Relaxed surfaces of Ge3InO4Sc4 (P-4m2)

Miller indices refer to the conventional cell with roughly a = 3.8 Å, c = 13.8 Å. A slab's termination, or an adsorbate's site, needn't be the most stable one. Unless it was free, the lattice is the bulk crystal's, which may come from another functional.

A (001) slab (3 Ge, 1 In, 4 O and 4 Sc atoms), relaxed in r2SCAN with the first 5 atoms held:
12
Lattice="3.7707 0 0 0 3.7707 0 0 0 26.0375" pbc="T T F"
Ge 0 0 11.721
Ge 1.885 1.885 11.721
Sc 0 1.885 14.137
O 0 0 15.094
O 1.885 1.885 15.088
Sc 0 1.885 7.605
O 0 0 8.341
O 1.885 1.885 8.34
Sc 1.885 0 9.405
Sc 1.885 0 15.983
Ge 1.885 1.885 18.42
In 0 0 18.918

A (103) slab (12 Ge, 4 In, 16 O and 16 Sc atoms), relaxed in r2SCAN with the first 16 atoms held:
48
Lattice="3.7707 0 0 0 17.7928 0 0 0 26.4619" pbc="T T F"
Sc 1.885 2.51 11.242
O 1.885 12.001 11.732
O 0 3.202 11.812
Sc 0 12.699 12.306
Ge 1.885 7.005 12.501
In 0 15.901 12.501
Sc 1.885 10.069 12.582
O 0 10.808 13.191
O 1.885 2.009 13.271
Sc 0 2.743 13.876
Ge 0 5.806 13.957
Ge 1.885 14.703 13.957
Sc 1.885 0.113 14.152
O 1.885 9.604 14.642
O 0 0.805 14.722
Sc 0 10.301 15.216
O 1.885 6.753 7.591
Ge 1.885 2.138 8.085
Sc 0 7.405 8.155
Ge 0 10.376 8.188
Sc 1.885 4.891 8.503
O 1.885 14.356 8.883
In 0 0.486 8.983
O 0 5.491 8.976
Sc 0 15.01 9.462
Ge 1.885 9.441 9.564
Sc 1.885 12.467 9.687
O 0 13.151 10.293
O 1.885 4.464 10.503
Ge 1.885 17.172 10.869
Ge 0 8.229 11.007
Sc 0 5.146 11.078
Sc 1.885 7.683 15.426
Ge 1.885 4.583 15.452
In 0 13.376 15.512
O 0 8.402 16.08
O 1.885 17.446 16.162
Sc 0 0.33 16.759
Ge 0 3.331 16.875
Sc 1.885 15.572 16.938
Ge 1.885 12.229 17.186
O 1.885 7.257 17.536
O 0 16.177 17.509
Sc 0 7.795 18.044
Ge 1.885 2.383 18.262
Sc 1.885 5.296 18.31
In 0 10.805 18.62
O 0 5.957 18.899

A (102) slab (12 Ge, 4 In, 16 O and 16 Sc atoms), relaxed in r2SCAN with the first 24 atoms held:
48
Lattice="3.7707 0 0 0 15.6682 0 0 0 26.5289" pbc="T T F"
O 1.885 0.229 10.755
In 0 4.204 10.787
O 1.885 8.179 10.819
Ge 0 12.038 10.787
Sc 0 1.021 11.19
Sc 0 9.013 11.277
Sc 1.885 14.156 11.95
Sc 1.885 6.48 12.037
Ge 1.885 3.297 12.44
Ge 1.885 11.131 12.44
O 0 14.995 12.411
O 0 7.266 12.469
In 0 2.389 14.092
O 1.885 6.364 14.124
Ge 0 10.224 14.092
O 1.885 14.083 14.06
Sc 0 14.874 14.495
Sc 0 7.198 14.582
Sc 1.885 4.665 15.342
Sc 1.885 12.341 15.255
Ge 1.885 1.482 15.745
Ge 1.885 9.316 15.745
O 0 13.181 15.716
O 0 5.452 15.774
In 0 6.105 7.03
O 1.885 2.001 7.532
O 1.885 10.01 7.638
Ge 0 13.653 7.595
Sc 0 2.737 7.998
Sc 0 10.74 8.083
Sc 1.885 0.284 8.661
Sc 1.885 8.293 8.741
Ge 1.885 5.143 8.892
O 0 1.054 9.12
Ge 1.885 12.966 9.102
O 0 8.977 9.182
O 1.885 12.26 17.335
O 1.885 4.591 17.403
Ge 0 8.351 17.419
In 0 0.485 17.56
Sc 0 12.99 17.843
Sc 0 5.352 17.865
Sc 1.885 2.87 18.48
Sc 1.885 10.555 18.47
O 0 3.57 18.938
Ge 1.885 7.638 18.918
O 0 11.281 18.938
Ge 1.885 15.182 19.202

A (104) slab (15 Ge, 5 In, 20 O and 20 Sc atoms), relaxed in r2SCAN with the first 24 atoms held:
60
Lattice="3.7707 0 0 0 20.3988 0 0 0 28.8139" pbc="T T F"
O 1.885 10.12 12.43
O 1.885 0.009 12.527
Ge 1.885 5.065 12.478
Ge 1.885 15.264 12.478
Sc 1.885 8.085 12.996
Sc 0 10.728 13.097
Sc 1.885 18.406 13.129
Sc 0 0.65 13.231
Ge 0 3.671 13.748
O 0 8.73 13.703
In 0 13.87 13.748
O 0 19.01 13.792
Ge 1.885 2.277 15.017
O 1.885 7.332 14.968
Ge 1.885 12.476 15.017
O 1.885 17.62 15.066
Sc 1.885 5.297 15.534
Sc 0 7.94 15.636
Sc 1.885 15.618 15.668
Sc 0 18.261 15.769
O 0 5.942 16.242
Ge 0 0.883 16.287
In 0 11.082 16.287
O 0 16.222 16.331
O 1.885 5.655 7.62
Sc 1.885 3.745 8.162
Sc 0 6.241 8.305
O 0 4.133 8.733
Ge 0 9.085 8.718
O 1.885 2.687 9.922
Ge 1.885 18.407 9.912
Ge 1.885 7.964 9.956
O 1.885 12.882 9.955
Sc 1.885 10.893 10.481
Sc 1.885 0.673 10.648
Sc 0 13.434 10.626
Sc 0 3.339 10.726
In 0 16.686 10.738
O 0 1.297 11.191
Ge 0 6.465 11.198
O 0 11.485 11.184
O 1.885 4.493 17.459
O 1.885 14.865 17.589
Ge 1.885 19.853 17.574
Ge 1.885 9.673 17.701
Sc 1.885 2.498 18.025
Sc 1.885 12.901 18.109
Sc 0 5.103 18.17
Sc 0 15.448 18.278
O 0 3.121 18.767
O 0 13.431 18.773
Ge 0 18.381 18.831
In 0 8.32 19.278
O 1.885 1.781 20.046
Ge 1.885 17.255 20.055
Ge 1.885 6.447 20.16
Sc 1.885 20.127 20.51
Sc 0 2.23 20.634
O 0 0.293 21.196
In 0 5.096 21.64
